Relaxed crystal structures

Ta4WGeB2 (I4/mcm), relaxed in r2SCAN:
{"group": "I4/mcm", "cell": {"a": 6.185, "c": 11.596}, "sites": [["Ta", "16l", 0.166, 0.666, 0.1378], ["W", "4c", 0, 0, 0], ["Ge", "4a", 0, 0, 0.25], ["B", "8h", 0.3786, 0.8786, 0]]}

Sc2Ta3Ge4 (P21/c), relaxed in r2SCAN:
{"group": "P2_1/c", "cell": {"a": 6.987, "b": 6.986, "c": 6.823, "beta": 109.66}, "sites": [["Sc", "4e", 0.3151, 0.1711, 0.4449], ["Ta", "2a", 0, 0, 0], ["Ta", "4e", 0.2465, 0.6789, 0.2557], ["Ge", "4e", 0.019, 0.1325, 0.636], ["Ge", "4e", 0.4191, 0.5299, 0.6504]]}

Sc2Ta3Ge4 (Pnma), relaxed in r2SCAN:
{"group": "Pnma", "cell": {"a": 6.813, "b": 13.205, "c": 6.975}, "sites": [["Sc", "8d", -0.0088, 0.0944, 0.1764], ["Ta", "4c", 0.3321, 0.25, -0.0116], ["Ta", "8d", 0.6562, 0.1259, 0.8284], ["Ge", "4c", 0.1904, 0.25, 0.3516], ["Ge", "4c", 0.956, 0.25, 0.8892], ["Ge", "8d", 0.3163, 0.0396, 0.9658]]}

Y2Ta3Ge4 (P21/c), relaxed in r2SCAN:
{"group": "P2_1/c", "cell": {"a": 7.128, "b": 7.121, "c": 7.002, "beta": 109.55}, "sites": [["Y", "4e", 0.3135, 0.1707, 0.4417], ["Ta", "2a", 0, 0, 0], ["Ta", "4e", 0.2436, 0.6746, 0.254], ["Ge", "4e", 0.0087, 0.1313, 0.634], ["Ge", "4e", 0.4148, 0.5382, 0.6428]]}

Ta4GeB (P4/mcc), relaxed in r2SCAN:
{"group": "P4/mcc", "cell": {"a": 6.006, "c": 5.033}, "sites": [["Ta", "8m", 0.1838, 0.3568, 0], ["Ge", "2a", 0, 0, 0.25], ["B", "2c", 0.5, 0.5, 0.25]]}

Ta4GeB (P4/nbm), relaxed in r2SCAN:
{"group": "P4/nbm", "origin": 1, "cell": {"a": 6.03, "c": 5.004}, "sites": [["Ta", "8m", 0.1637, 0.6637, 0.2653], ["Ge", "2a", 0, 0, 0], ["B", "2b", 0, 0, 0.5]]}

Sc2Ta3Ge4 (P21/c), relaxed in r2SCAN:
{"group": "P2_1/c", "cell": {"a": 13.277, "b": 6.95, "c": 6.825, "beta": 88.77}, "sites": [["Sc", "4e", 0.0991, 0.1782, 0.9945], ["Sc", "4e", 0.1279, 0.8334, 0.6568], ["Ta", "4e", 0.4081, 0.1771, 0.9709], ["Ta", "4e", 0.3807, 0.8263, 0.6479], ["Ta", "4e", 0.2637, 0.9961, 0.3255], ["Ge", "4e", 0.255, 0.3509, 0.1854], ["Ge", "4e", 0.2543, 0.89, 0.9529], ["Ge", "4e", 0.0444, 0.967, 0.3171], ["Ge", "4e", 0.4627, 0.9695, 0.3048]]}
